Relaxed structures from a DFT study of Mn substituting for Ni at the (011) twin boundary in MnP-type NiSi

They can include metastable forms and reference structures, such as a clean host or a free molecule. Learned potentials proposed many of the starting structures, and made any amorphous part.

A slab (MnNi79Si80, net moment 1.9 μB), relaxed in r2SCAN with the first 24 atoms held:
160
Lattice="5.111 6.4961 0 -5.111 6.4961 0 0 0 40.47" pbc="T T F"
Si -0.293 2.347 19.711
Si 0.298 5.595 19.711
Si -0.293 8.843 19.711
Si 0.298 12.091 19.711
Si -2.95 4.055 20.719
Si 2.161 4.055 20.719
Si -2.156 7.303 20.719
Si 2.955 7.303 20.719
Ni 1.278 2.13 21.662
Ni -1.276 2.772 21.68
Ni -1.273 5.379 21.662
Ni 3.838 5.378 21.662
Ni -3.829 6.02 21.68
Ni 1.282 6.02 21.68
Ni 1.278 8.627 21.662
Ni -1.276 9.268 21.68
Si -0.399 0.802 22.62
Si 0.404 4.05 22.62
Si -0.399 7.298 22.62
Si 0.404 10.546 22.62
Si -2.842 5.568 23.636
Si 2.269 5.568 23.636
Si -2.263 8.816 23.636
Si 2.848 8.816 23.636
Si -2.957 5.702 6.501
Si 2.155 5.702 6.501
Si -2.151 8.951 6.503
Si 2.96 8.951 6.502
Ni 1.283 3.756 7.285
Ni -1.279 7.004 7.285
Ni 3.832 7.004 7.285
Ni 1.283 10.252 7.285
Ni -1.343 4.393 7.513
Ni -3.764 7.641 7.513
Ni 1.347 7.641 7.513
Ni -1.343 10.889 7.513
Si -0.347 2.455 8.21
Si 0.351 5.704 8.21
Si -0.347 8.951 8.21
Si 0.351 12.2 8.211
Si -2.886 4.218 9.261
Si 2.225 4.218 9.261
Si -2.221 7.466 9.26
Si 2.89 7.466 9.26
Ni 1.233 2.284 10.026
Ni -1.229 5.532 10.027
Ni 3.882 5.532 10.027
Ni 1.233 8.78 10.026
Ni -1.305 2.859 10.344
Ni -3.802 6.107 10.344
Ni 1.309 6.107 10.344
Ni -1.305 9.355 10.344
Si -0.355 0.922 11.129
Si 0.359 4.17 11.129
Si -0.355 7.418 11.129
Si 0.36 10.666 11.129
Si -2.197 5.812 12.093
Si 2.914 5.812 12.093
Si -2.909 9.059 12.092
Si 2.202 9.059 12.092
Ni -1.237 3.868 12.881
Ni -3.87 7.116 12.881
Ni 1.241 7.116 12.881
Ni -1.237 10.364 12.881
Ni 1.318 4.453 13.208
Ni -1.314 7.701 13.208
Ni 3.797 7.701 13.208
Ni 1.318 10.949 13.208
Si 0.365 2.508 13.998
Si -0.36 5.756 13.998
Si 0.365 9.004 13.998
Si -0.36 12.252 13.998
Si -2.194 4.116 14.962
Si 2.917 4.117 14.962
Si -2.912 7.364 14.962
Si 2.199 7.364 14.962
Ni -1.236 2.171 15.737
Ni -3.87 5.419 15.737
Ni 1.241 5.419 15.737
Ni -1.236 8.667 15.737
Ni 1.317 2.751 16.085
Ni -1.312 5.999 16.085
Ni 3.799 6 16.085
Ni 1.317 9.247 16.085
Si 0.368 0.804 16.876
Si -0.364 4.052 16.876
Si 0.368 7.301 16.876
Si -0.364 10.548 16.876
Si -2.904 5.648 17.825
Si 2.207 5.648 17.825
Si -2.203 8.897 17.825
Si 2.909 8.896 17.825
Ni 1.242 3.717 18.601
Ni -1.238 6.965 18.601
Ni 3.873 6.965 18.601
Ni 1.243 10.213 18.601
Ni -1.333 4.271 18.977
Ni -3.772 7.519 18.977
Ni 1.339 7.519 18.977
Ni -1.334 10.767 18.977
Ni -1.214 4.238 24.355
Ni -3.89 7.486 24.355
Ni 1.22 7.487 24.355
Ni -1.215 10.735 24.358
Ni 1.318 3.693 24.745
Ni -1.313 6.94 24.744
Ni 3.799 6.94 24.743
Ni 1.318 10.187 24.743
Si -0.338 2.37 25.514
Si 0.343 5.619 25.516
Si -0.339 8.866 25.514
Si 0.348 12.115 25.514
Si -2.186 4.015 26.463
Si 2.927 4.012 26.467
Si -2.922 7.263 26.467
Si 2.189 7.261 26.464
Ni 1.242 2.712 27.271
Ni -1.242 5.96 27.269
Ni 3.875 5.96 27.257
Ni 1.245 9.207 27.264
Ni -1.314 2.126 27.591
Ni -3.79 5.377 27.597
Ni 1.319 5.376 27.592
Ni -1.315 8.622 27.592
Si 0.354 0.819 28.38
Si -0.36 4.074 28.375
Si 0.356 7.319 28.381
Si -0.351 10.566 28.374
Si 2.93 5.673 29.338
Si -2.911 8.913 29.346
Si 2.203 8.921 29.341
Si -2.203 5.676 29.354
Ni 1.254 4.362 30.1
Ni -1.248 7.614 30.135
Ni 3.87 7.605 30.129
Ni 1.241 10.855 30.138
Ni -1.325 3.782 30.436
Ni -3.803 7.02 30.444
Ni 1.338 7.033 30.434
Ni -1.312 10.284 30.433
Si 0.335 2.47 31.211
Si -0.334 5.717 31.186
Si 0.351 8.964 31.202
Si -0.348 12.211 31.292
Si 2.215 3.935 32.206
Si -2.901 3.957 32.279
Si -2.217 7.177 32.264
Si 2.949 7.217 32.278
Ni 1.225 5.893 32.897
Ni -1.204 9.109 32.902
Ni -1.179 2.685 32.965
Ni -3.895 5.87 33.011
Ni 1.306 2.037 33.191
Ni -1.258 5.259 33.174
Ni 1.303 8.488 33.175
Mn 3.766 5.258 33.443
Si -0.38 7.201 33.928
Si -0.356 0.773 33.977
Si 0.455 4.002 33.964
Si 0.435 10.375 34.012

A slab (MnNi79Si80, net moment 2.7 μB), relaxed in r2SCAN with the first 24 atoms held:
160
Lattice="5.111 6.4961 0 -5.111 6.4961 0 0 0 40.47" pbc="T T F"
Si -0.293 2.347 19.711
Si 0.298 5.595 19.711
Si -0.293 8.843 19.711
Si 0.298 12.091 19.711
Si -2.95 4.055 20.719
Si 2.161 4.055 20.719
Si -2.156 7.303 20.719
Si 2.955 7.303 20.719
Ni 1.278 2.13 21.662
Ni -1.276 2.772 21.68
Ni -1.273 5.379 21.662
Ni 3.838 5.378 21.662
Ni -3.829 6.02 21.68
Ni 1.282 6.02 21.68
Ni 1.278 8.627 21.662
Ni -1.276 9.268 21.68
Si -0.399 0.802 22.62
Si 0.404 4.05 22.62
Si -0.399 7.298 22.62
Si 0.404 10.546 22.62
Si -2.842 5.568 23.636
Si 2.269 5.568 23.636
Si -2.263 8.816 23.636
Si 2.848 8.816 23.636
Si -2.956 5.704 6.502
Si 2.154 5.704 6.502
Si -2.151 8.953 6.503
Si 2.96 8.953 6.503
Ni 1.283 3.757 7.286
Ni -1.279 7.005 7.285
Ni 3.832 7.005 7.285
Ni 1.283 10.253 7.286
Ni -1.343 4.394 7.514
Ni -3.764 7.642 7.513
Ni 1.347 7.642 7.513
Ni -1.343 10.89 7.514
Si -0.347 2.457 8.211
Si 0.352 5.705 8.211
Si -0.347 8.953 8.21
Si 0.351 12.201 8.211
Si -2.886 4.219 9.261
Si 2.225 4.22 9.261
Si -2.221 7.467 9.261
Si 2.89 7.467 9.261
Ni 1.233 2.285 10.027
Ni -1.229 5.533 10.027
Ni 3.882 5.534 10.027
Ni 1.233 8.781 10.027
Ni -1.305 2.861 10.344
Ni -3.802 6.109 10.344
Ni 1.309 6.109 10.345
Ni -1.305 9.357 10.344
Si -0.355 0.924 11.129
Si 0.36 4.172 11.129
Si -0.355 7.42 11.129
Si 0.36 10.668 11.129
Si -2.197 5.813 12.093
Si 2.914 5.813 12.093
Si -2.909 9.061 12.092
Si 2.202 9.061 12.092
Ni -1.237 3.869 12.881
Ni -3.87 7.118 12.881
Ni 1.241 7.118 12.881
Ni -1.237 10.366 12.881
Ni 1.318 4.454 13.208
Ni -1.314 7.702 13.209
Ni 3.797 7.702 13.208
Ni 1.318 10.95 13.208
Si 0.365 2.51 13.998
Si -0.36 5.757 13.998
Si 0.365 9.006 13.998
Si -0.36 12.254 13.998
Si -2.194 4.117 14.962
Si 2.917 4.117 14.962
Si -2.912 7.365 14.962
Si 2.199 7.365 14.962
Ni -1.236 2.172 15.737
Ni -3.87 5.42 15.737
Ni 1.241 5.42 15.737
Ni -1.236 8.668 15.737
Ni 1.317 2.752 16.085
Ni -1.312 6 16.085
Ni 3.799 6 16.085
Ni 1.317 9.248 16.085
Si 0.368 0.805 16.876
Si -0.364 4.053 16.876
Si 0.368 7.301 16.876
Si -0.364 10.549 16.876
Si -2.904 5.648 17.825
Si 2.207 5.648 17.825
Si -2.203 8.897 17.825
Si 2.909 8.897 17.825
Ni 1.242 3.717 18.601
Ni -1.238 6.965 18.601
Ni 3.873 6.965 18.601
Ni 1.242 10.213 18.601
Ni -1.334 4.271 18.977
Ni -3.772 7.519 18.977
Ni 1.339 7.519 18.977
Ni -1.334 10.767 18.977
Ni -1.215 4.238 24.356
Ni -3.89 7.486 24.356
Ni 1.222 7.486 24.355
Ni -1.214 10.735 24.355
Ni 1.319 3.692 24.743
Ni -1.312 6.939 24.741
Ni 3.799 6.939 24.744
Ni 1.318 10.189 24.743
Si -0.341 2.371 25.515
Si 0.347 5.619 25.516
Si -0.34 8.866 25.513
Si 0.344 12.114 25.519
Si -2.187 4.016 26.465
Si 2.929 4.018 26.464
Si -2.919 7.26 26.462
Si 2.192 7.266 26.465
Ni 1.248 2.714 27.259
Ni -1.237 5.962 27.265
Ni 3.871 5.961 27.274
Ni 1.239 9.212 27.264
Ni -1.315 2.132 27.597
Ni -3.791 5.377 27.6
Ni 1.322 5.377 27.598
Ni -1.315 8.626 27.594
Si 0.364 0.83 28.366
Si -0.346 4.073 28.37
Si 0.355 7.321 28.373
Si -0.356 10.567 28.391
Si -2.178 5.668 29.349
Si -2.904 8.929 29.342
Si 2.186 8.916 29.34
Si 2.909 5.668 29.351
Ni 1.245 4.362 30.144
Ni -1.244 7.607 30.139
Ni 3.863 7.614 30.104
Ni 1.257 10.861 30.122
Ni -1.321 3.771 30.421
Ni -3.775 7.035 30.422
Ni 1.314 7.023 30.441
Ni -1.327 10.283 30.463
Si 0.336 2.464 31.203
Si 0.344 8.967 31.216
Si -0.327 12.226 31.183
Si -0.324 5.7 31.253
Si 2.884 7.235 32.224
Si 2.163 3.947 32.301
Si -2.886 3.982 32.254
Si -2.203 7.209 32.256
Ni -1.231 2.64 32.947
Ni -3.904 5.899 32.923
Ni -1.22 9.164 32.94
Ni 3.834 5.265 33.139
Ni 1.249 1.964 33.183
Ni -1.273 5.307 33.242
Ni 1.274 8.556 33.201
Mn 1.298 5.904 33.384
Si 0.396 10.489 33.949
Si -0.442 0.677 33.959
Si 0.336 3.866 33.992
Si -0.497 7.333 34.039
